Relaxed structures: Fm-3m BaSe(100) on P-4m2 Ga2AsP(100) [zincblende (110)]

6 cells of BaSe(100) on 6 of Ga2AsP(100), with [011] along [021]; the film is strained by +2.7% and −3.0% in the plane and +0.3% along its normal. The learned potential PET-MAD placed the film on the substrate, for up to three pairs of terminations. DFT then relaxed up to 6 Å on each side of the interface, with the rest of the substrate held and the rest of the film rigid, and the same atoms of each slab alone.

The interface (36 As, 36 Ba, 72 Ga, 36 P and 36 Se atoms), relaxed in r2SCAN+rVV10:
216
Lattice="7.8245 5.5611 0 -7.8245 11.1223 0 0 0 56" pbc="T T F"
As 0 0.17 7.307
As -3.912 5.731 7.307
As 0 5.731 7.307
As 3.912 5.731 7.307
As -3.912 11.292 7.307
As 0 11.292 7.307
Ga -1.956 4.547 8.042
Ga 1.956 4.547 8.042
Ga 5.868 4.547 8.042
Ga -5.869 10.109 8.042
Ga -1.956 10.109 8.042
Ga 1.956 10.108 8.042
Ga 0.007 1.435 9.429
Ga -3.906 6.996 9.429
Ga 0.007 6.996 9.429
Ga 3.919 6.996 9.429
Ga -3.906 12.557 9.429
Ga 0.007 12.557 9.429
P -1.951 2.784 9.576
P 1.961 2.784 9.576
P -5.863 8.345 9.576
P -1.951 8.345 9.576
P 1.962 8.345 9.576
P -1.951 13.906 9.576
As 0.004 0.038 11.468
Ga -1.952 4.15 11.526
Ga 1.96 4.15 11.526
As -3.908 5.599 11.468
As 0.004 5.599 11.468
As 3.916 5.599 11.468
Ga -5.864 9.711 11.526
Ga -1.952 9.711 11.526
Ga 1.96 9.711 11.526
As -3.908 11.16 11.468
As 0.004 11.16 11.468
Ga -1.952 15.273 11.526
Ga 0 1.439 13.454
P -1.956 2.781 13.454
P 1.956 2.781 13.454
Ga -3.912 7 13.454
Ga 0 7 13.454
Ga 3.912 7 13.454
P -5.868 8.342 13.454
P -1.956 8.342 13.454
P 1.956 8.342 13.454
Ga -3.912 12.561 13.454
Ga 0 12.561 13.454
P -1.956 13.903 13.454
As 0 0 15.41
Ga -1.956 4.122 15.41
Ga 1.956 4.122 15.41
As -3.912 5.561 15.41
As 0 5.561 15.41
As 3.912 5.561 15.41
Ga -5.868 9.683 15.41
Ga -1.956 9.683 15.41
Ga 1.956 9.683 15.41
As -3.912 11.122 15.41
As 0 11.122 15.41
Ga -1.956 15.244 15.41
Ga 0 1.439 17.366
P -1.956 2.781 17.366
P 1.956 2.781 17.366
Ga -3.912 7 17.366
Ga 0 7 17.366
Ga 3.912 7 17.366
P -5.868 8.342 17.366
P -1.956 8.342 17.366
P 1.956 8.342 17.366
Ga -3.912 12.561 17.366
Ga 0 12.561 17.366
P -1.956 13.903 17.366
As 0 0 19.322
Ga -1.956 4.122 19.322
Ga 1.956 4.122 19.322
As -3.912 5.561 19.322
As 0 5.561 19.322
As 3.912 5.561 19.322
Ga -5.868 9.683 19.322
Ga -1.956 9.683 19.322
Ga 1.956 9.683 19.322
As -3.912 11.122 19.322
As 0 11.122 19.322
Ga -1.956 15.244 19.322
Ga 0 1.439 21.278
P -1.956 2.781 21.278
P 1.956 2.781 21.278
Ga -3.912 7 21.278
Ga 0 7 21.278
Ga 3.912 7 21.278
P -5.868 8.342 21.278
P -1.956 8.342 21.278
P 1.956 8.342 21.278
Ga -3.912 12.561 21.278
Ga 0 12.561 21.278
P -1.956 13.903 21.278
As 0 0 23.234
Ga -1.956 4.122 23.234
Ga 1.956 4.122 23.234
As -3.912 5.561 23.234
As 0 5.561 23.234
As 3.912 5.561 23.234
Ga -5.868 9.683 23.234
Ga -1.956 9.683 23.234
Ga 1.956 9.683 23.234
As -3.912 11.122 23.234
As 0 11.122 23.234
Ga -1.956 15.244 23.234
Ga 0 1.438 25.191
P 1.958 2.801 25.199
Ga -3.925 7.004 25.173
Ga 0.019 7.016 25.166
P -1.956 8.331 25.151
P 1.975 8.348 25.193
P 5.86 8.327 25.166
Ga -3.923 12.566 25.205
Ga -0.015 12.566 25.186
P -1.97 13.913 25.189
P 1.941 13.905 25.175
Ga 3.914 6.961 25.259
Ga -1.934 4.121 27.098
As 0.023 5.533 27.099
Ga -5.868 9.716 27.108
Ga -1.986 9.665 27.096
As 3.912 11.087 27.138
Ga 2.018 4.119 27.195
Ga 1.948 9.646 27.192
As -3.917 11.115 27.165
As -0.012 11.094 27.151
Ga -2.052 15.169 27.212
As -0.061 16.634 27.161
As 3.928 5.617 27.329
Ga 0.023 1.862 28.606
Ga -0.036 7.342 28.642
Ga -3.9 7.383 28.637
Ga -0.041 12.916 28.721
P -5.886 8.492 29.132
Ga -3.997 12.534 29.141
P 1.987 2.889 29.194
P -1.892 3.031 29.162
P -1.957 8.547 29.175
P 1.918 8.453 29.222
P -2.048 13.942 29.232
Ga 3.994 7.244 29.261
Se -4.352 11.582 31.487
Se 4.493 6.838 31.751
Ba 3.982 3.687 32.034
Ba 0.092 0.968 32.079
Ba -2.487 4.697 32.132
Ba -1.125 11.084 32.098
Ba 1.302 7.461 32.31
Ba -5.141 8.351 32.29
Se 2.089 10.755 32.309
Se 0.702 4.229 32.382
Se -0.506 14.431 32.404
Se -1.888 7.85 32.461
Se 0.094 0.955 35.377
Se 3.986 3.719 35.433
Se -1.265 11.132 35.436
Ba 0.721 4.201 35.517
Se -2.554 4.585 35.483
Ba 4.644 6.95 35.494
Se 1.435 7.461 35.545
Ba 2.038 10.712 35.511
Ba -4.469 11.631 35.532
Ba -0.579 14.378 35.519
Ba -1.873 7.876 35.58
Se -5.117 8.435 35.556
Ba 0.083 0.951 38.812
Ba 3.995 3.731 38.812
Se 0.735 4.195 38.812
Ba -2.525 4.658 38.812
Se 4.647 6.975 38.812
Ba 1.387 7.439 38.812
Se -1.873 7.902 38.812
Ba -5.134 8.365 38.812
Se 2.039 10.683 38.812
Ba -1.221 11.146 38.812
Se -4.481 11.609 38.812
Se -0.569 14.39 38.812
Se 0.083 0.951 42.125
Se 3.995 3.731 42.125
Ba 0.735 4.195 42.125
Se -2.525 4.658 42.125
Ba 4.647 6.975 42.125
Se 1.387 7.439 42.125
Ba -1.873 7.902 42.125
Se -5.134 8.365 42.125
Ba 2.039 10.683 42.125
Se -1.221 11.146 42.125
Ba -4.481 11.609 42.125
Ba -0.569 14.39 42.125
Ba 0.086 0.953 45.445
Ba 3.998 3.733 45.445
Se 0.736 4.196 45.439
Ba -2.522 4.66 45.445
Se 4.649 6.976 45.439
Ba 1.39 7.441 45.445
Se -1.872 7.903 45.439
Ba -5.13 8.367 45.445
Se 2.041 10.684 45.439
Ba -1.218 11.148 45.445
Se -4.48 11.611 45.439
Se -0.568 14.391 45.439
Se 0.087 0.951 48.698
Se 3.999 3.732 48.698
Ba 0.737 4.194 48.674
Se -2.521 4.659 48.698
Ba 4.65 6.974 48.674
Se 1.391 7.439 48.698
Ba -1.871 7.901 48.674
Se -5.129 8.366 48.698
Ba 2.041 10.682 48.674
Se -1.217 11.147 48.698
Ba -4.479 11.608 48.674
Ba -0.567 14.389 48.674

The strained slab of Fm-3m BaSe(100) alone (36 Ba and 36 Se atoms), relaxed in r2SCAN+rVV10:
72
Lattice="7.8245 5.5611 0 -7.8245 11.1223 0 0 0 30.24" pbc="T T F"
Ba 0.083 0.947 6.911
Ba 3.994 3.729 6.911
Se 0.735 4.194 6.889
Ba -2.525 4.654 6.911
Se 4.648 6.973 6.894
Ba 1.383 7.436 6.914
Se -1.872 7.901 6.889
Ba -5.136 8.359 6.913
Se 2.04 10.682 6.889
Ba -1.222 11.143 6.911
Se -4.48 11.608 6.89
Se -0.568 14.389 6.889
Se 0.08 0.95 10.149
Se 3.993 3.731 10.149
Ba 0.732 4.192 10.144
Se -2.528 4.657 10.149
Ba 4.645 6.973 10.142
Ba -1.876 7.9 10.144
Se -5.136 8.364 10.15
Ba 2.037 10.681 10.144
Se -1.224 11.146 10.15
Ba -4.483 11.609 10.141
Ba -0.573 14.388 10.144
Se 1.385 7.437 10.151
Ba 0.079 0.949 13.465
Ba 3.992 3.729 13.465
Se 0.731 4.193 13.465
Ba -2.529 4.656 13.465
Se 4.644 6.973 13.465
Ba 1.383 7.437 13.465
Se -1.877 7.9 13.465
Ba -5.137 8.364 13.465
Se 2.035 10.681 13.465
Ba -1.225 11.144 13.465
Se -4.485 11.608 13.465
Se -0.573 14.388 13.465
Se 0.079 0.949 16.779
Se 3.992 3.729 16.779
Ba 0.731 4.193 16.779
Se -2.529 4.656 16.779
Ba 4.644 6.973 16.779
Se 1.383 7.437 16.779
Ba -1.877 7.9 16.779
Se -5.137 8.364 16.779
Ba 2.035 10.681 16.779
Se -1.225 11.144 16.779
Ba -4.485 11.608 16.779
Ba -0.573 14.388 16.779
Ba 0.083 0.951 20.099
Ba 3.995 3.732 20.099
Se 0.733 4.194 20.093
Ba -2.526 4.658 20.099
Se 4.645 6.975 20.093
Ba 1.387 7.439 20.099
Se -1.875 7.902 20.093
Ba -5.134 8.366 20.099
Se 2.037 10.682 20.093
Ba -1.222 11.146 20.099
Se -4.483 11.609 20.093
Se -0.571 14.389 20.093
Ba 0.734 4.192 23.327
Ba 4.646 6.973 23.327
Ba -1.874 7.899 23.327
Ba 2.038 10.68 23.327
Ba -4.482 11.607 23.327
Ba -0.57 14.387 23.327
Se 0.083 0.95 23.352
Se 3.996 3.73 23.352
Se -2.525 4.657 23.352
Se 1.387 7.438 23.352
Se -5.133 8.364 23.352
Se -1.221 11.145 23.352

The interface (36 As, 36 Ba, 72 Ga, 36 P and 36 Se atoms), relaxed in r2SCAN+rVV10:
216
Lattice="7.8245 5.5611 0 -7.8245 11.1223 0 0 0 56" pbc="T T F"
P -1.956 2.947 7.208
P 1.956 2.947 7.208
P -5.868 8.508 7.208
P -1.956 8.508 7.208
P 1.956 8.508 7.208
P -1.956 14.069 7.208
Ga -0.001 1.808 7.749
Ga -3.914 7.369 7.749
Ga -0.001 7.369 7.749
Ga 3.911 7.369 7.749
Ga -3.914 12.93 7.749
Ga -0.001 12.93 7.749
Ga -1.951 4.116 9.275
Ga 1.962 4.116 9.275
As 0.005 5.553 9.319
As 3.917 5.553 9.319
Ga -5.863 9.678 9.275
Ga -1.951 9.678 9.275
Ga 1.962 9.678 9.275
As -3.907 11.114 9.319
As 0.005 11.114 9.319
As 3.917 11.114 9.319
Ga -1.951 15.239 9.275
As 0.005 16.675 9.319
Ga 0.002 1.444 11.29
P -1.955 2.796 11.276
P 1.958 2.796 11.276
Ga -3.911 7.005 11.29
Ga 0.002 7.005 11.29
Ga 3.914 7.005 11.29
P -5.867 8.357 11.276
P -1.955 8.357 11.276
P 1.958 8.357 11.276
Ga -3.91 12.566 11.29
Ga 0.002 12.566 11.29
P -1.955 13.918 11.276
As 0 0 13.237
Ga -1.956 4.122 13.237
Ga 1.956 4.122 13.237
As -3.912 5.561 13.237
As 0 5.561 13.237
As 3.912 5.561 13.237
Ga -5.868 9.683 13.237
Ga -1.956 9.683 13.237
Ga 1.956 9.683 13.237
As -3.912 11.122 13.237
As 0 11.122 13.237
Ga -1.956 15.244 13.237
Ga 0 1.439 15.193
P -1.956 2.781 15.193
P 1.956 2.781 15.193
Ga -3.912 7 15.193
Ga 0 7 15.193
Ga 3.912 7 15.193
P -5.868 8.342 15.193
P -1.956 8.342 15.193
P 1.956 8.342 15.193
Ga -3.912 12.561 15.193
Ga 0 12.561 15.193
P -1.956 13.903 15.193
As 0 0 17.149
Ga -1.956 4.122 17.149
Ga 1.956 4.122 17.149
As -3.912 5.561 17.149
As 0 5.561 17.149
As 3.912 5.561 17.149
Ga -5.868 9.683 17.149
Ga -1.956 9.683 17.149
Ga 1.956 9.683 17.149
As -3.912 11.122 17.149
As 0 11.122 17.149
Ga -1.956 15.244 17.149
Ga 0 1.439 19.105
P -1.956 2.781 19.105
P 1.956 2.781 19.105
Ga -3.912 7 19.105
Ga 0 7 19.105
Ga 3.912 7 19.105
P -5.868 8.342 19.105
P -1.956 8.342 19.105
P 1.956 8.342 19.105
Ga -3.912 12.561 19.105
Ga 0 12.561 19.105
P -1.956 13.903 19.105
As 0 0 21.061
Ga -1.956 4.122 21.061
Ga 1.956 4.122 21.061
As -3.912 5.561 21.061
As 0 5.561 21.061
As 3.912 5.561 21.061
Ga -5.868 9.683 21.061
Ga -1.956 9.683 21.061
Ga 1.956 9.683 21.061
As -3.912 11.122 21.061
As 0 11.122 21.061
Ga -1.956 15.244 21.061
Ga 0 1.439 23.018
P -1.956 2.781 23.018
P 1.956 2.781 23.018
Ga -3.912 7 23.018
Ga 0 7 23.018
Ga 3.912 7 23.018
P -5.868 8.342 23.018
P -1.956 8.342 23.018
P 1.956 8.342 23.018
Ga -3.912 12.561 23.018
Ga 0 12.561 23.018
P -1.956 13.903 23.018
Ga -1.941 4.142 24.935
Ga -5.878 9.712 24.926
Ga -1.961 9.705 24.938
Ga -1.962 15.266 24.946
As -0.005 0.038 25.012
Ga 1.954 4.112 25.015
As -3.911 5.569 24.981
As 0.013 5.588 25.005
As 3.9 5.577 24.995
Ga 1.949 9.692 24.951
As -0.006 11.146 25.002
As -3.917 11.151 24.997
P -1.952 8.329 26.88
P 1.95 8.329 26.916
P 5.862 8.33 26.878
P -1.997 13.893 26.912
P 1.956 13.873 26.854
Ga 0.035 1.469 27.022
P 1.96 2.831 27.037
Ga -3.902 6.986 26.975
Ga 3.908 6.979 27.004
Ga -3.981 12.536 27.026
Ga -0.022 12.575 27
Ga -0.003 6.953 27.05
Ga -1.947 4.553 28.355
Ga 5.856 4.557 28.407
Ga -5.876 10.067 28.35
Ga -1.996 10.055 28.428
Ga 1.966 10.098 28.43
Ga 1.973 4.262 29
As 0.011 0.135 29.106
As 3.921 5.75 29.104
As -3.897 5.753 29.102
As -0.034 11.269 29.103
As -0.017 5.7 29.156
As -3.946 11.254 29.153
Se 2.173 3.453 31.385
Ba -1.087 4.024 32.246
Ba 2.898 6.816 32.235
Ba -6.246 11.372 32.193
Ba -2.255 14.18 32.204
Ba -3.619 7.688 32.273
Se 0.963 13.768 32.294
Se 6.138 6.325 32.435
Se 3.51 9.961 32.388
Ba 0.271 10.495 32.41
Se -0.374 7.29 32.46
Se -2.944 10.943 32.467
Se -0.981 4.005 35.546
Se -2.373 14.2 35.508
Ba 6.145 6.32 35.585
Se 2.873 6.729 35.571
Ba -0.384 7.263 35.616
Se -3.658 7.687 35.593
Ba 3.544 10.011 35.604
Ba -2.986 10.939 35.618
Se -6.233 11.469 35.556
Ba 0.932 13.762 35.564
Ba 2.232 3.539 35.658
Se 0.296 10.524 35.657
Se 2.233 3.543 38.901
Ba -1.027 4.006 38.901
Se 6.145 6.323 38.901
Ba 2.885 6.787 38.901
Se -0.375 7.25 38.901
Ba -3.635 7.714 38.901
Se 3.537 10.031 38.901
Ba 0.277 10.494 38.901
Se -2.983 10.958 38.901
Ba -6.244 11.421 38.901
Se 0.929 13.738 38.901
Ba -2.331 14.202 38.901
Ba 2.233 3.543 42.215
Se -1.027 4.006 42.215
Ba 6.145 6.323 42.215
Se 2.885 6.787 42.215
Ba -0.375 7.25 42.215
Se -3.635 7.714 42.215
Ba 3.537 10.031 42.215
Se 0.277 10.494 42.215
Ba -2.983 10.958 42.215
Se -6.244 11.421 42.215
Ba 0.929 13.738 42.215
Se -2.331 14.202 42.215
Se 2.235 3.544 45.529
Ba -1.024 4.008 45.534
Se 6.147 6.324 45.529
Ba 2.888 6.789 45.534
Se -0.373 7.251 45.529
Ba -3.632 7.715 45.534
Se 3.539 10.032 45.529
Ba 0.28 10.496 45.534
Se -2.982 10.959 45.529
Ba -6.24 11.423 45.534
Se 0.931 13.739 45.529
Ba -2.328 14.203 45.534
Ba 2.236 3.542 48.763
Se -1.023 4.007 48.787
Ba 6.148 6.322 48.763
Se 2.889 6.787 48.787
Ba -0.372 7.249 48.763
Se -3.631 7.714 48.787
Ba 3.54 10.03 48.763
Se 0.281 10.495 48.787
Ba -2.981 10.957 48.763
Se -6.239 11.422 48.787
Ba 0.932 13.737 48.763
Se -2.327 14.202 48.787
